Relaxed structures from a DFT study of MoCl5 adsorbed on 4H-SiC(0001), with one OH on each top Si atom

They can include metastable forms and reference structures, such as a clean host or a free molecule. Learned potentials proposed many of the starting structures, and made any amorphous part.

A slab (C48Cl5H24MoO12Si48, net moment 1 μB), relaxed in r2SCAN+rVV10 with the first 36 atoms held:
138
Lattice="10.6518 0 0 -5.3259 9.2248 0 0 0 32" pbc="T T F"
H 0 0 5
H 5.326 0 5
H 2.663 1.538 5
H 7.989 1.538 5
H 0 3.075 5
H 5.326 3.075 5
H -2.663 4.613 5
H 2.663 4.613 5
H 0 6.15 5
H 5.326 6.15 5
H -2.663 7.688 5
H 2.663 7.688 5
C 0 0 6.098
C 5.326 0 6.098
C 2.663 1.537 6.098
C 7.989 1.537 6.098
C 0 3.075 6.098
C 5.326 3.075 6.098
C -2.663 4.612 6.098
C 2.663 4.612 6.098
C 0 6.15 6.098
C 5.326 6.15 6.098
C -2.663 7.687 6.098
C 2.663 7.687 6.098
Si 3.551 0 6.729
Si 8.877 0 6.729
Si 0.888 1.537 6.729
Si 6.213 1.537 6.729
Si -1.775 3.075 6.729
Si 3.551 3.075 6.729
Si 0.888 4.612 6.729
Si 6.213 4.612 6.729
Si -1.775 6.15 6.729
Si 3.551 6.15 6.729
Si -4.438 7.687 6.729
Si 0.888 7.687 6.729
C 3.55 0.001 8.616
C 8.877 0.001 8.616
C 0.887 1.536 8.616
C 6.213 1.536 8.616
C -1.776 3.076 8.616
C 3.55 3.076 8.616
C 0.887 4.611 8.616
C 6.213 4.611 8.616
C -1.776 6.151 8.616
C 3.55 6.151 8.616
C -4.439 7.686 8.616
C 0.887 7.686 8.616
Si 2.662 1.539 9.247
Si 7.989 1.539 9.246
Si -0.001 3.073 9.247
Si 5.325 3.073 9.247
Si -2.664 4.614 9.247
Si 2.662 4.614 9.247
Si -0.001 6.148 9.247
Si 5.325 6.148 9.247
Si -2.663 7.689 9.247
Si 2.663 7.689 9.246
Si -0.001 9.223 9.247
Si 5.325 9.223 9.247
C 2.663 1.542 11.129
C 7.989 1.542 11.128
C 0 3.071 11.129
C 5.326 3.07 11.128
C -2.663 4.617 11.129
C 2.663 4.617 11.128
C 0 6.146 11.129
C 5.326 6.145 11.129
C -2.663 7.692 11.129
C 2.663 7.692 11.128
C 0 9.22 11.129
C 5.326 9.22 11.129
Si 1.775 0.006 11.766
Si 7.102 0.006 11.764
Si 4.438 1.531 11.765
Si 9.764 1.531 11.766
Si 1.775 3.082 11.766
Si 7.101 3.08 11.764
Si -0.888 4.606 11.766
Si 4.438 4.606 11.765
Si -3.551 6.156 11.765
Si 1.776 6.156 11.765
Si -0.888 7.681 11.766
Si 4.438 7.681 11.765
C 1.781 0.016 13.657
C 7.108 0.016 13.653
C 4.443 1.521 13.655
C 9.77 1.521 13.656
C 1.78 3.093 13.656
C 7.106 3.09 13.654
C -0.883 4.596 13.657
C 4.443 4.596 13.656
C -3.546 6.166 13.654
C 1.781 6.167 13.653
C -0.883 7.671 13.658
C 4.444 7.671 13.655
Si 2.675 1.558 14.264
Si 8.001 1.556 14.266
Si 0.012 3.056 14.268
Si 5.338 3.056 14.267
Si -2.653 4.63 14.264
Si 2.675 4.633 14.268
Si 0.013 6.131 14.265
Si 5.338 6.131 14.267
Si -2.651 7.705 14.268
Si 2.675 7.707 14.268
Si -5.314 9.205 14.267
Si 0.014 9.207 14.264
O 2.777 1.638 15.913
O 8.114 1.63 15.912
O 0.116 2.98 15.915
O 5.442 2.983 15.914
O -2.558 4.699 15.91
O 2.781 4.709 15.915
O 0.141 6.06 15.908
O 5.447 6.057 15.913
O -2.554 7.774 15.916
O 2.792 7.776 15.913
O -5.205 9.131 15.914
O 0.143 9.149 15.906
H 1.975 1.998 16.325
H 7.308 1.961 16.338
H -0.682 2.615 16.329
H 4.643 2.627 16.331
H 1.989 5.086 16.332
H 7.296 5.062 16.324
H 4.647 5.707 16.335
H -3.356 8.134 16.328
H 4.649 8.772 16.334
H -0.645 5.721 16.362
H 1.991 8.104 16.353
H -0.649 8.834 16.366
Cl 3.566 0.202 18.728
Cl -1.619 5.548 18.827
Cl 0.832 7.578 18.891
Mo -1.283 7.528 19.828
Cl -3.476 7.467 20.544
Cl -0.488 7.625 21.894

A slab (C48Cl5H24MoO12Si48, net moment 1 μB), relaxed in r2SCAN+rVV10 with the first 36 atoms held:
138
Lattice="10.6518 0 0 -5.3259 9.2248 0 0 0 32" pbc="T T F"
H 0 0 5
H 5.326 0 5
H 2.663 1.538 5
H 7.989 1.538 5
H 0 3.075 5
H 5.326 3.075 5
H -2.663 4.613 5
H 2.663 4.613 5
H 0 6.15 5
H 5.326 6.15 5
H -2.663 7.688 5
H 2.663 7.688 5
C 0 0 6.098
C 5.326 0 6.098
C 2.663 1.537 6.098
C 7.989 1.537 6.098
C 0 3.075 6.098
C 5.326 3.075 6.098
C -2.663 4.612 6.098
C 2.663 4.612 6.098
C 0 6.15 6.098
C 5.326 6.15 6.098
C -2.663 7.687 6.098
C 2.663 7.687 6.098
Si 3.551 0 6.729
Si 8.877 0 6.729
Si 0.888 1.537 6.729
Si 6.213 1.537 6.729
Si -1.775 3.075 6.729
Si 3.551 3.075 6.729
Si 0.888 4.612 6.729
Si 6.213 4.612 6.729
Si -1.775 6.15 6.729
Si 3.551 6.15 6.729
Si -4.438 7.687 6.729
Si 0.888 7.687 6.729
C 3.551 0.001 8.617
C 8.877 0.001 8.617
C 0.888 1.536 8.617
C 6.214 1.536 8.617
C -1.775 3.076 8.617
C 3.551 3.076 8.617
C 0.888 4.611 8.617
C 6.214 4.611 8.617
C -1.775 6.151 8.617
C 3.551 6.151 8.617
C -4.438 7.686 8.617
C 0.888 7.686 8.617
Si 2.663 1.539 9.246
Si 7.989 1.539 9.246
Si 0 3.073 9.246
Si 5.326 3.073 9.246
Si -2.663 4.614 9.246
Si 2.663 4.614 9.246
Si 0 6.148 9.246
Si 5.326 6.148 9.246
Si -2.663 7.689 9.246
Si 2.663 7.689 9.246
Si -5.326 9.223 9.247
Si 0 9.223 9.246
C 2.663 1.542 11.129
C 7.989 1.542 11.13
C 0 3.07 11.129
C 5.326 3.071 11.129
C -2.663 4.617 11.129
C 2.663 4.617 11.129
C 0.001 6.145 11.129
C 5.326 6.145 11.13
C -2.663 7.691 11.129
C 2.664 7.692 11.13
C 0.001 9.22 11.128
C 5.327 9.22 11.13
Si 1.776 0.006 11.764
Si 7.101 0.006 11.765
Si 4.439 1.531 11.763
Si 9.764 1.531 11.765
Si 1.775 3.082 11.763
Si 7.101 3.081 11.764
Si -0.888 4.606 11.764
Si 4.438 4.606 11.765
Si -3.55 6.156 11.764
Si 1.776 6.156 11.765
Si -0.887 7.681 11.764
Si 4.439 7.681 11.765
C 1.782 0.017 13.657
C 7.106 0.017 13.657
C 4.444 1.52 13.654
C 9.769 1.52 13.657
C 1.78 3.093 13.653
C 7.106 3.092 13.655
C -0.883 4.596 13.655
C 4.443 4.595 13.657
C -3.546 6.166 13.654
C 1.782 6.167 13.657
C -0.881 7.67 13.654
C 4.445 7.671 13.658
Si 2.675 1.559 14.261
Si 8 1.557 14.265
Si 0.011 3.056 14.263
Si 5.338 3.054 14.267
Si -2.651 4.631 14.266
Si 2.674 4.632 14.265
Si 0.013 6.131 14.266
Si 5.338 6.13 14.264
Si -2.649 7.704 14.262
Si 2.676 7.708 14.267
Si -5.312 9.207 14.266
Si 0.012 9.205 14.266
O 2.775 1.649 15.908
O 8.096 1.633 15.913
O 0.125 2.99 15.91
O 5.442 2.976 15.915
O -2.546 4.703 15.914
O 2.771 4.704 15.915
O 0.119 6.056 15.914
O 5.448 6.054 15.912
O -2.529 7.765 15.908
O 2.785 7.784 15.915
O -5.209 9.133 15.916
O 0.11 9.13 15.915
H 7.298 2.005 16.321
H 2.016 2.103 16.307
H -0.666 2.638 16.347
H 4.648 2.601 16.328
H 1.971 5.073 16.322
H 7.307 5.066 16.329
H -0.682 5.701 16.33
H 4.646 5.704 16.332
H 1.991 8.152 16.333
H -0.686 8.758 16.327
H 4.644 8.769 16.33
H -3.339 8.059 16.351
Cl 9.684 1.091 18.831
Cl 6.037 7.71 18.834
Cl 3.309 0.175 18.881
Cl 1.628 2.775 18.903
Mo 1.161 0.621 19.5
Cl 1.134 0.593 21.686

A slab (C48Cl5H24MoO12Si48, net moment 1 μB), relaxed in r2SCAN+rVV10 with the first 36 atoms held:
138
Lattice="10.6518 0 0 -5.3259 9.2248 0 0 0 32" pbc="T T F"
H 0 0 5
H 5.326 0 5
H 2.663 1.538 5
H 7.989 1.538 5
H 0 3.075 5
H 5.326 3.075 5
H -2.663 4.613 5
H 2.663 4.613 5
H 0 6.15 5
H 5.326 6.15 5
H -2.663 7.688 5
H 2.663 7.688 5
C 0 0 6.098
C 5.326 0 6.098
C 2.663 1.537 6.098
C 7.989 1.537 6.098
C 0 3.075 6.098
C 5.326 3.075 6.098
C -2.663 4.612 6.098
C 2.663 4.612 6.098
C 0 6.15 6.098
C 5.326 6.15 6.098
C -2.663 7.687 6.098
C 2.663 7.687 6.098
Si 3.551 0 6.729
Si 8.877 0 6.729
Si 0.888 1.537 6.729
Si 6.213 1.537 6.729
Si -1.775 3.075 6.729
Si 3.551 3.075 6.729
Si 0.888 4.612 6.729
Si 6.213 4.612 6.729
Si -1.775 6.15 6.729
Si 3.551 6.15 6.729
Si -4.438 7.687 6.729
Si 0.888 7.687 6.729
C 3.551 0.001 8.617
C 8.877 0.001 8.617
C 0.888 1.536 8.617
C 6.213 1.536 8.617
C -1.775 3.076 8.617
C 3.551 3.076 8.617
C 0.888 4.611 8.617
C 6.213 4.611 8.617
C -1.775 6.151 8.617
C 3.551 6.151 8.617
C -4.438 7.686 8.617
C 0.888 7.686 8.617
Si 2.663 1.539 9.246
Si 7.989 1.539 9.246
Si 0 3.073 9.246
Si 5.326 3.074 9.246
Si -2.663 4.614 9.246
Si 2.663 4.614 9.247
Si 0 6.148 9.246
Si 5.326 6.148 9.247
Si -2.663 7.689 9.247
Si 2.663 7.689 9.247
Si -5.326 9.223 9.246
Si 0 9.223 9.246
C 2.664 1.542 11.129
C 7.989 1.542 11.128
C 0 3.071 11.129
C 5.326 3.071 11.129
C -2.663 4.617 11.129
C 2.663 4.617 11.13
C 0.001 6.146 11.129
C 5.326 6.145 11.13
C -2.663 7.692 11.13
C 2.663 7.691 11.13
C 0 9.22 11.129
C 5.327 9.22 11.129
Si 1.776 0.006 11.765
Si 7.101 0.006 11.764
Si 4.439 1.531 11.764
Si 9.764 1.531 11.762
Si 1.776 3.081 11.764
Si 7.101 3.081 11.764
Si -0.888 4.607 11.763
Si 4.438 4.606 11.766
Si -3.551 6.156 11.765
Si 1.776 6.156 11.765
Si -0.887 7.681 11.765
Si 4.439 7.681 11.765
C 1.781 0.017 13.656
C 7.107 0.017 13.656
C 4.445 1.52 13.654
C 9.769 1.521 13.652
C 1.781 3.091 13.656
C 7.107 3.092 13.655
C -0.883 4.597 13.652
C 4.444 4.596 13.659
C -3.545 6.167 13.657
C 1.781 6.166 13.657
C -0.882 7.67 13.657
C 4.444 7.671 13.657
Si 2.677 1.557 14.263
Si 8.002 1.557 14.264
Si 0.011 3.057 14.258
Si 5.339 3.055 14.267
Si -2.651 4.632 14.264
Si 2.675 4.631 14.268
Si 0.012 6.13 14.267
Si 5.338 6.131 14.268
Si -2.65 7.707 14.267
Si 2.675 7.707 14.266
Si -5.314 9.208 14.265
Si 0.013 9.206 14.266
O 2.799 1.629 15.91
O 8.112 1.631 15.911
O 0.103 2.989 15.905
O 5.443 2.978 15.915
O -2.544 4.704 15.913
O 2.773 4.703 15.917
O 0.118 6.053 15.915
O 5.444 6.06 15.916
O -2.542 7.779 15.914
O 2.778 7.779 15.913
O -5.212 9.137 15.913
O 0.118 9.132 15.914
H 2.025 2.015 16.346
H 7.315 1.982 16.338
H 4.648 2.604 16.326
H -0.729 2.703 16.315
H 1.971 5.063 16.328
H 7.31 5.066 16.329
H -0.678 5.685 16.331
H 4.645 5.704 16.334
H -3.336 8.139 16.339
H 1.987 8.155 16.329
H 4.654 8.746 16.328
H -0.683 8.775 16.33
Cl -1.45 2.918 18.9
Cl 1.643 2.944 18.854
Cl 3.916 9.049 18.886
Cl -3.629 9.07 18.926
Mo 0.123 1.383 19.529
Cl 0.126 1.403 21.716

A slab (C48Cl5H24MoO12Si48, net moment 1 μB), relaxed in r2SCAN+rVV10 with the first 36 atoms held:
138
Lattice="10.6518 0 0 -5.3259 9.2248 0 0 0 32" pbc="T T F"
H 0 0 5
H 5.326 0 5
H 2.663 1.538 5
H 7.989 1.538 5
H 0 3.075 5
H 5.326 3.075 5
H -2.663 4.613 5
H 2.663 4.613 5
H 0 6.15 5
H 5.326 6.15 5
H -2.663 7.688 5
H 2.663 7.688 5
C 0 0 6.098
C 5.326 0 6.098
C 2.663 1.537 6.098
C 7.989 1.537 6.098
C 0 3.075 6.098
C 5.326 3.075 6.098
C -2.663 4.612 6.098
C 2.663 4.612 6.098
C 0 6.15 6.098
C 5.326 6.15 6.098
C -2.663 7.687 6.098
C 2.663 7.687 6.098
Si 3.551 0 6.729
Si 8.877 0 6.729
Si 0.888 1.537 6.729
Si 6.213 1.537 6.729
Si -1.775 3.075 6.729
Si 3.551 3.075 6.729
Si 0.888 4.612 6.729
Si 6.213 4.612 6.729
Si -1.775 6.15 6.729
Si 3.551 6.15 6.729
Si -4.438 7.687 6.729
Si 0.888 7.687 6.729
C 3.55 0.001 8.616
C 8.876 0.001 8.616
C 0.887 1.536 8.616
C 6.213 1.536 8.616
C -1.775 3.076 8.616
C 3.55 3.076 8.616
C 0.887 4.611 8.616
C 6.213 4.611 8.616
C -1.776 6.151 8.616
C 3.55 6.151 8.616
C -4.439 7.686 8.616
C 0.887 7.686 8.616
Si 2.662 1.539 9.247
Si 7.988 1.539 9.246
Si 0 3.073 9.247
Si 5.325 3.073 9.247
Si -2.663 4.614 9.247
Si 2.662 4.614 9.247
Si -0.001 6.148 9.247
Si 5.325 6.148 9.246
Si -2.664 7.689 9.247
Si 2.662 7.689 9.246
Si -0.001 9.223 9.247
Si 5.326 9.223 9.247
C 2.663 1.542 11.13
C 7.989 1.542 11.127
C 0 3.071 11.129
C 5.326 3.07 11.129
C -2.663 4.617 11.129
C 2.663 4.617 11.129
C 0 6.145 11.129
C 5.326 6.145 11.128
C -2.663 7.692 11.129
C 2.663 7.691 11.128
C 0 9.22 11.128
C 5.326 9.22 11.129
Si 1.775 0.006 11.767
Si 7.102 0.006 11.764
Si 4.438 1.53 11.766
Si 9.764 1.532 11.765
Si 1.775 3.081 11.766
Si 7.101 3.081 11.765
Si -0.888 4.606 11.767
Si 4.438 4.606 11.765
Si -3.551 6.156 11.765
Si 1.775 6.156 11.765
Si -0.887 7.681 11.765
Si 4.438 7.68 11.764
C 1.78 0.017 13.66
C 7.108 0.017 13.652
C 4.444 1.52 13.657
C 9.769 1.522 13.654
C 1.781 3.091 13.656
C 7.107 3.091 13.654
C -0.882 4.595 13.658
C 4.443 4.596 13.655
C -3.546 6.166 13.654
C 1.78 6.166 13.656
C -0.882 7.67 13.654
C 4.443 7.67 13.653
Si 2.676 1.557 14.269
Si 8.001 1.556 14.265
Si 0.013 3.055 14.268
Si 5.339 3.057 14.263
Si -2.651 4.631 14.268
Si 2.675 4.632 14.267
Si 0.012 6.131 14.267
Si 5.338 6.131 14.266
Si -2.651 7.705 14.265
Si 2.675 7.707 14.266
Si 0.014 9.203 14.266
Si 5.335 9.205 14.265
O 2.78 1.638 15.917
O 8.105 1.63 15.913
O 0.126 2.976 15.914
O 5.446 2.99 15.91
O -2.547 4.704 15.915
O 2.784 4.706 15.914
O 0.127 6.063 15.913
O 5.445 6.059 15.913
O -2.526 7.764 15.907
O 2.783 7.782 15.913
O -5.233 9.13 15.912
O 0.141 9.128 15.909
H 1.981 2.005 16.328
H 7.302 1.98 16.329
H -0.672 2.622 16.337
H 4.644 2.644 16.332
H 1.987 5.064 16.336
H 7.308 5.065 16.333
H -0.679 5.744 16.348
H 4.647 5.699 16.332
H 1.984 8.14 16.331
H 4.616 8.761 16.313
H -3.313 8.093 16.367
H -0.625 8.736 16.357
Cl 1.594 0.124 18.715
Cl 5.176 1.631 18.856
Cl -0.963 7.782 18.887
Mo 3.506 0.494 19.829
Cl 2.628 2.505 20.543
Cl -1.574 8.951 21.892
